Relaxed structures: Pbam Ru5Si3(010) on P-6m2 TaN(10-11)

2 cells of Ru5Si3(010) on 4 of TaN(10-11), with [001] along [11-2-3]; the film is strained by +4.7% and +2.3% in the plane and −2.9% along its normal. The learned potential PET-MAD placed the film on the substrate, for up to three pairs of terminations. DFT then relaxed up to 6 Å on each side of the interface, with the rest of the substrate held and the rest of the film rigid, and the same atoms of each slab alone.

The interface (28 N, 30 Ru, 18 Si and 28 Ta atoms), relaxed in r2SCAN+rVV10:
104
Lattice="-1.4652 3.8392 0 -10.2568 -3.8392 0 0 0 40.32" pbc="T T F"
N -10.257 -0.853 7.085
N -7.327 -0.853 7.085
N -4.396 -0.853 7.085
N -2.931 2.987 7.085
Ta -8.787 -2.346 7.332
Ta -7.321 1.493 7.332
Ta -4.391 1.493 7.332
Ta -1.46 1.493 7.332
N -10.256 -2.926 8.91
N -8.791 0.914 8.91
N -5.861 0.914 8.91
N -2.93 0.914 8.91
Ta -10.255 -0.731 9.209
Ta -7.325 -0.731 9.209
Ta -4.394 -0.731 9.209
Ta -2.929 3.108 9.209
N -8.791 -1.25 10.83
N -5.861 -1.25 10.83
N -4.396 2.589 10.83
N -1.465 2.589 10.83
Ta -10.256 -2.877 11.117
Ta -8.791 0.962 11.117
Ta -5.86 0.962 11.117
Ta -2.93 0.962 11.117
N -10.257 0.446 12.701
N -7.326 0.446 12.701
N -4.396 0.446 12.701
N -1.465 0.446 12.701
Ta -8.792 -1.194 13.018
Ta -5.861 -1.194 13.018
Ta -4.396 2.646 13.018
Ta -1.465 2.646 13.018
N -10.258 -1.71 14.618
N -7.336 -1.705 14.603
N -5.86 2.126 14.591
N -2.923 2.121 14.602
Ta -10.261 0.492 14.937
Ta -7.338 0.494 14.916
Ta -4.39 0.484 14.912
Ta -1.457 0.482 14.93
N -8.808 0.007 16.518
N -5.862 -0.023 16.48
N -2.916 -0.045 16.494
N -1.461 3.807 16.541
Ta -7.344 -1.637 16.834
Ta -2.912 2.14 16.836
Ta -5.863 2.162 16.808
Ta -10.267 -1.662 16.867
N -5.842 -2.128 18.282
N -8.848 -2.122 18.426
N -4.38 1.612 18.356
N -1.499 1.634 18.365
Ta -2.895 -0.095 18.714
Ta -5.86 0.02 18.684
Ta -11.693 -0.004 18.832
Ta -8.777 0.13 18.774
Si -1.682 1.689 20.44
Ru -9.528 -1.564 20.553
Ru -4.213 0.869 20.58
Si -7.258 -0.657 20.741
Ru -1.693 -0.525 21.314
Ru -8.693 1.017 21.611
Si -4.048 -1.308 21.797
Si -10.9 0.185 21.801
Ru -6.042 -0.075 22.595
Ru -0.939 1.824 22.709
Ru -3.492 0.943 23.085
Ru -8.613 -1.114 23.172
Si -1.604 -0.558 23.879
Si -8.107 1.334 23.903
Ru -4.41 -1.628 24.175
Ru -11.06 0.229 24.265
Ru -6.834 -0.337 25.233
Si -4.319 0.589 25.246
Si -9.451 -1.342 25.282
Ru -1.751 1.548 25.277
Ru -7.828 -2.923 26.25
Ru -2.7 -1.003 26.25
Si -5.543 -2.06 26.555
Si -0.415 -0.14 26.555
Ru -10.255 -1.641 27.397
Ru -5.126 0.279 27.397
Ru -7.691 -0.677 27.828
Ru -2.563 1.243 27.828
Si -8.103 -3.022 28.67
Si -2.975 -1.103 28.67
Ru -5.271 -1.967 28.929
Ru -0.142 -0.047 28.929
Si -6.824 -0.352 29.98
Si -1.696 1.568 29.98
Ru -9.485 -1.345 30.059
Ru -4.356 0.575 30.059
Ru -7.035 -2.622 30.941
Ru -1.906 -0.703 30.941
Si -9.44 -3.525 31.124
Si -4.311 -1.605 31.124
Ru -6.2 -0.11 32.23
Ru -1.071 1.809 32.23
Ru -8.639 -1.032 32.596
Ru -3.511 0.888 32.596
Si -6.265 -2.337 33.214
Si -1.137 -0.417 33.214
Ru -8.866 -3.312 33.3
Ru -3.738 -1.392 33.3

The strained slab of Pbam Ru5Si3(010) alone (30 Ru and 18 Si atoms), relaxed in r2SCAN+rVV10:
48
Lattice="-1.4652 3.8392 0 -10.2568 -3.8392 0 0 0 25.92" pbc="T T F"
Ru -9.665 -1.404 6.63
Si -7.321 -0.518 6.621
Ru -4.096 0.68 6.643
Si -1.802 1.554 6.576
Ru -7.226 -2.679 7.482
Ru -1.66 -0.592 7.533
Si -9.433 -3.508 7.84
Si -3.949 -1.458 7.787
Ru -6.056 -0.049 8.533
Ru -0.939 1.869 8.793
Ru -8.636 -1.015 9.128
Ru -3.473 0.924 9.117
Si -6.66 -2.466 9.826
Si -1.589 -0.566 9.95
Ru -4.41 -1.625 10.149
Ru -9.563 -3.554 10.269
Ru -6.839 -0.337 11.224
Si -9.369 -1.289 11.298
Si -4.339 0.594 11.255
Ru -1.745 1.569 11.312
Ru -7.822 -2.904 12.264
Ru -2.693 -0.985 12.264
Si -5.537 -2.041 12.569
Si -0.409 -0.122 12.569
Ru -10.249 -1.622 13.41
Ru -5.12 0.297 13.41
Ru -7.685 -0.659 13.842
Ru -2.557 1.261 13.842
Si -8.097 -3.004 14.684
Si -2.969 -1.084 14.684
Ru -5.265 -1.948 14.943
Ru -0.136 -0.029 14.943
Si -6.818 -0.333 15.994
Si -1.69 1.586 15.994
Ru -9.479 -1.327 16.073
Ru -4.35 0.593 16.073
Ru -7.029 -2.604 16.955
Ru -1.9 -0.684 16.955
Si -9.434 -3.506 17.137
Si -4.305 -1.587 17.137
Ru -6.194 -0.092 18.244
Ru -1.065 1.827 18.244
Ru -8.633 -1.013 18.61
Ru -3.505 0.906 18.61
Si -6.259 -2.318 19.228
Si -1.131 -0.399 19.228
Ru -8.86 -3.293 19.314
Ru -3.732 -1.374 19.314

The interface (28 N, 30 Ru, 18 Si and 28 Ta atoms), relaxed in r2SCAN+rVV10:
104
Lattice="-1.4652 3.8392 0 -10.2568 -3.8392 0 0 0 40.32" pbc="T T F"
N -10.257 -0.853 6.99
N -7.327 -0.853 6.99
N -4.396 -0.853 6.99
N -2.931 2.987 6.99
Ta -8.787 -2.346 7.237
Ta -7.321 1.493 7.237
Ta -4.391 1.493 7.237
Ta -1.46 1.493 7.237
N -10.256 -2.926 8.815
N -8.791 0.914 8.815
N -5.861 0.914 8.815
N -2.93 0.914 8.815
Ta -10.255 -0.731 9.114
Ta -7.325 -0.731 9.114
Ta -4.394 -0.731 9.114
Ta -2.929 3.108 9.114
N -8.791 -1.25 10.736
N -5.861 -1.25 10.736
N -4.396 2.589 10.736
N -1.465 2.589 10.736
Ta -10.256 -2.877 11.022
Ta -8.791 0.962 11.022
Ta -5.86 0.962 11.022
Ta -2.93 0.962 11.022
N -10.257 0.446 12.606
N -7.326 0.446 12.606
N -4.396 0.446 12.606
N -1.465 0.446 12.606
Ta -8.792 -1.194 12.923
Ta -5.861 -1.194 12.923
Ta -4.396 2.646 12.923
Ta -1.465 2.646 12.923
N -10.266 -1.706 14.508
N -7.325 -1.713 14.493
N -5.851 2.124 14.508
N -2.931 2.131 14.53
Ta -10.266 0.492 14.819
Ta -7.318 0.486 14.815
Ta -4.386 0.485 14.837
Ta -1.47 0.491 14.846
N -8.79 -0.023 16.369
N -5.846 -0.035 16.39
N -0.013 0.001 16.429
N -2.926 -0.024 16.453
Ta -7.325 -1.678 16.709
Ta -10.271 -1.644 16.74
Ta -5.844 2.151 16.744
Ta -2.934 2.183 16.791
N -8.768 -2.134 18.176
N -7.321 1.631 18.248
N -4.431 1.651 18.277
N -1.49 1.7 18.321
Ta -5.829 -0.06 18.634
Ta -8.778 0 18.585
Ta -10.23 -3.704 18.699
Ta -2.93 0.008 18.762
Ru -2.161 2.345 20.44
Ru -7.291 0.822 20.496
Si -4.48 1.72 20.524
Si -9.884 -0.339 20.905
Ru -4.968 -0.606 21.045
Ru -10.195 -2.696 21.511
Ru -7.769 -1.565 21.78
Ru -2.471 0.019 21.758
Si -7.386 0.609 22.841
Ru -5.106 1.431 22.819
Si -2.132 2.51 22.785
Ru -10.108 -0.439 23.299
Si -3.491 -0.156 23.881
Ru -0.964 0.789 23.938
Si -8.294 -1.953 24.029
Ru -5.926 -1.064 23.952
Ru -3.39 2.071 24.947
Ru -8.241 0.258 25.076
Si -5.952 1.112 25.284
Si -1.163 2.907 25.415
Ru -9.318 -2.339 26.131
Ru -4.19 -0.42 26.131
Ru -6.754 -1.376 26.563
Ru -1.626 0.544 26.563
Si -8.632 0.118 27.405
Si -3.504 2.038 27.405
Ru -10.921 -0.743 27.711
Ru -5.792 1.176 27.711
Ru -8.498 -2.026 28.698
Si -5.939 -1.07 28.694
Ru -3.369 -0.107 28.698
Si -0.811 0.85 28.694
Ru -7.542 0.526 29.72
Ru -2.414 2.445 29.72
Si -9.809 -0.322 30.069
Si -4.68 1.597 30.069
Ru -10.259 -2.686 30.835
Ru -5.13 -0.766 30.835
Ru -7.706 -1.73 31.265
Ru -2.578 0.19 31.265
Si -7.178 0.658 32.098
Si -2.05 2.578 32.098
Ru -10.055 -0.416 32.466
Ru -4.926 1.503 32.466
Ru -6.027 -1.108 33.312
Ru -0.898 0.812 33.312
Si -8.678 -2.089 33.365
Si -3.55 -0.169 33.365

The strained slab of Pbam Ru5Si3(010) alone (30 Ru and 18 Si atoms), relaxed in r2SCAN+rVV10:
48
Lattice="-1.4652 3.8392 0 -10.2568 -3.8392 0 0 0 25.92" pbc="T T F"
Ru -6.803 0.799 6.593
Ru -1.655 2.725 6.588
Si -9.376 -0.165 6.698
Si -4.268 1.747 6.703
Ru -10.191 -2.662 7.336
Ru -5.07 -0.745 7.336
Ru -2.638 0.168 7.649
Ru -7.763 -1.75 7.658
Si -7.37 0.586 8.777
Si -2.247 2.504 8.765
Ru -10.103 -0.435 8.97
Ru -4.973 1.485 8.976
Ru -5.94 -1.071 9.84
Ru -0.811 0.849 9.835
Si -8.42 -2.001 9.9
Si -3.281 -0.077 9.9
Ru -8.357 0.217 10.966
Ru -3.22 2.139 10.965
Si -11.206 -0.852 11.288
Si -6.089 1.064 11.295
Ru -9.281 -2.325 12.075
Ru -4.153 -0.405 12.075
Ru -6.718 -1.361 12.507
Ru -1.59 0.558 12.507
Si -8.595 0.133 13.349
Si -3.467 2.052 13.349
Ru -10.884 -0.729 13.655
Ru -5.756 1.191 13.655
Ru -8.461 -2.012 14.642
Si -5.903 -1.055 14.639
Ru -3.333 -0.092 14.642
Si -0.774 0.864 14.639
Ru -7.506 0.54 15.664
Ru -2.377 2.46 15.664
Si -9.772 -0.308 16.013
Si -4.644 1.612 16.013
Ru -10.222 -2.671 16.779
Ru -5.094 -0.751 16.779
Ru -7.669 -1.715 17.209
Ru -2.541 0.204 17.209
Si -7.142 0.673 18.042
Si -2.013 2.593 18.042
Ru -10.018 -0.402 18.41
Ru -4.89 1.518 18.41
Si -8.642 -2.074 19.309
Ru -5.99 -1.093 19.256
Si -3.513 -0.155 19.309
Ru -0.862 0.826 19.256

The interface (28 N, 30 Ru, 18 Si and 28 Ta atoms), relaxed in r2SCAN+rVV10:
104
Lattice="-1.4652 3.8392 0 -10.2568 -3.8392 0 0 0 40.32" pbc="T T F"
N -10.257 -0.853 7.059
N -7.327 -0.853 7.059
N -4.396 -0.853 7.059
N -2.931 2.987 7.059
Ta -8.787 -2.346 7.306
Ta -7.321 1.493 7.306
Ta -4.391 1.493 7.306
Ta -1.46 1.493 7.306
N -10.256 -2.926 8.884
N -8.791 0.914 8.884
N -5.861 0.914 8.884
N -2.93 0.914 8.884
Ta -10.255 -0.731 9.184
Ta -7.325 -0.731 9.184
Ta -4.394 -0.731 9.184
Ta -2.929 3.108 9.184
N -8.791 -1.25 10.805
N -5.861 -1.25 10.805
N -4.396 2.589 10.805
N -1.465 2.589 10.805
Ta -10.256 -2.877 11.091
Ta -8.791 0.962 11.091
Ta -5.86 0.962 11.091
Ta -2.93 0.962 11.091
N -10.257 0.446 12.675
N -7.326 0.446 12.675
N -4.396 0.446 12.675
N -1.465 0.446 12.675
Ta -8.792 -1.194 12.993
Ta -5.861 -1.194 12.993
Ta -4.396 2.646 12.993
Ta -1.465 2.646 12.993
N -10.265 -1.709 14.58
N -7.327 -1.711 14.557
N -5.852 2.125 14.58
N -2.929 2.125 14.597
Ta -10.266 0.491 14.888
Ta -7.321 0.488 14.879
Ta -4.387 0.482 14.908
Ta -1.467 0.487 14.916
N -8.79 -0.018 16.444
N -5.854 -0.036 16.468
N -2.923 -0.042 16.52
N -1.47 3.835 16.502
Ta -7.324 -1.662 16.766
Ta -10.259 -1.639 16.814
Ta -5.861 2.143 16.813
Ta -2.928 2.157 16.849
N -5.858 -2.157 18.238
N -8.763 -2.128 18.256
N -4.436 1.594 18.372
N -1.487 1.684 18.396
Ta -8.74 0.063 18.66
Ta -10.204 -3.737 18.755
Ta -5.899 -0.098 18.768
Ta -2.898 -0.05 18.794
Si -4.497 1.535 20.395
Ru -2.118 2.146 20.503
Si -10.053 -0.862 20.631
Ru -7.273 0.189 21.136
Ru -4.557 -0.737 21.263
Si -7.674 -2.136 21.417
Si -2.198 -0.072 21.513
Ru -10.025 -2.996 21.647
Ru -3.726 1.601 22.683
Ru -9.199 -0.481 22.778
Si -1.236 2.501 22.93
Si -5.931 0.772 23.045
Ru -6.572 -1.706 23.486
Ru -1.497 0.228 23.787
Ru -9.176 -2.668 24.235
Ru -4.064 -0.722 24.176
Si -8.726 -0.29 25.117
Si -3.65 1.622 25.114
Ru -6.488 0.553 25.311
Ru -1.364 2.471 25.366
Si -10.011 -2.963 26.346
Ru -7.444 -1.998 26.348
Si -4.882 -1.043 26.346
Ru -2.316 -0.078 26.348
Ru -9.859 -0.728 27.357
Ru -4.731 1.192 27.357
Si -7.574 0.135 27.663
Si -2.446 2.055 27.663
Ru -5.692 -1.365 28.504
Ru -0.564 0.554 28.504
Ru -8.241 -2.312 28.977
Ru -3.113 -0.392 28.977
Si -10.144 -0.83 29.764
Si -5.016 1.089 29.764
Ru -7.336 0.217 30.107
Ru -2.208 2.136 30.107
Ru -10.04 -2.982 31.019
Ru -4.911 -1.062 31.019
Si -7.277 -1.957 31.091
Si -2.148 -0.037 31.091
Ru -9.162 -0.464 32.221
Ru -4.034 1.456 32.221
Si -6.321 0.603 32.485
Si -1.193 2.522 32.485
Ru -6.504 -1.665 33.233
Ru -1.376 0.255 33.233
Ru -9.127 -2.65 33.332
Ru -3.998 -0.73 33.332

The strained slab of Pbam Ru5Si3(010) alone (30 Ru and 18 Si atoms), relaxed in r2SCAN+rVV10:
48
Lattice="-1.4652 3.8392 0 -10.2568 -3.8392 0 0 0 25.92" pbc="T T F"
Si -5.136 1.048 6.524
Si -9.905 -0.741 6.613
Ru -7.337 0.215 6.627
Ru -1.968 2.223 7.336
Si -7.354 -1.986 7.538
Si -2.503 -0.17 7.512
Ru -9.656 -2.846 7.648
Ru -4.885 -1.057 7.62
Ru -4.074 1.443 8.673
Ru -8.836 -0.345 8.809
Si -6.378 0.579 8.911
Si -11.012 -1.161 9.181
Ru -1.442 0.226 9.58
Ru -6.568 -1.689 9.817
Ru -4.033 -0.739 10.235
Ru -9.137 -2.654 10.252
Si -3.625 1.609 11.075
Si -8.701 -0.294 11.193
Ru -6.441 0.554 11.386
Ru -1.371 2.451 11.384
Si -9.984 -2.968 12.394
Ru -7.418 -2.003 12.396
Si -4.856 -1.049 12.394
Ru -2.289 -0.084 12.396
Ru -9.832 -0.733 13.406
Ru -4.704 1.186 13.406
Si -7.548 0.13 13.711
Si -2.419 2.049 13.711
Ru -5.665 -1.371 14.552
Ru -0.537 0.549 14.552
Ru -8.215 -2.317 15.025
Ru -3.086 -0.398 15.025
Si -10.117 -0.836 15.812
Si -4.989 1.084 15.812
Ru -7.31 0.211 16.155
Ru -2.182 2.131 16.155
Ru -10.013 -2.988 17.067
Si -7.25 -1.962 17.139
Ru -4.885 -1.068 17.067
Si -2.122 -0.043 17.139
Ru -9.136 -0.47 18.269
Ru -4.007 1.45 18.269
Si -6.294 0.597 18.533
Si -1.166 2.517 18.533
Ru -6.477 -1.671 19.282
Ru -1.349 0.249 19.282
Ru -9.1 -2.655 19.38
Ru -3.972 -0.736 19.38
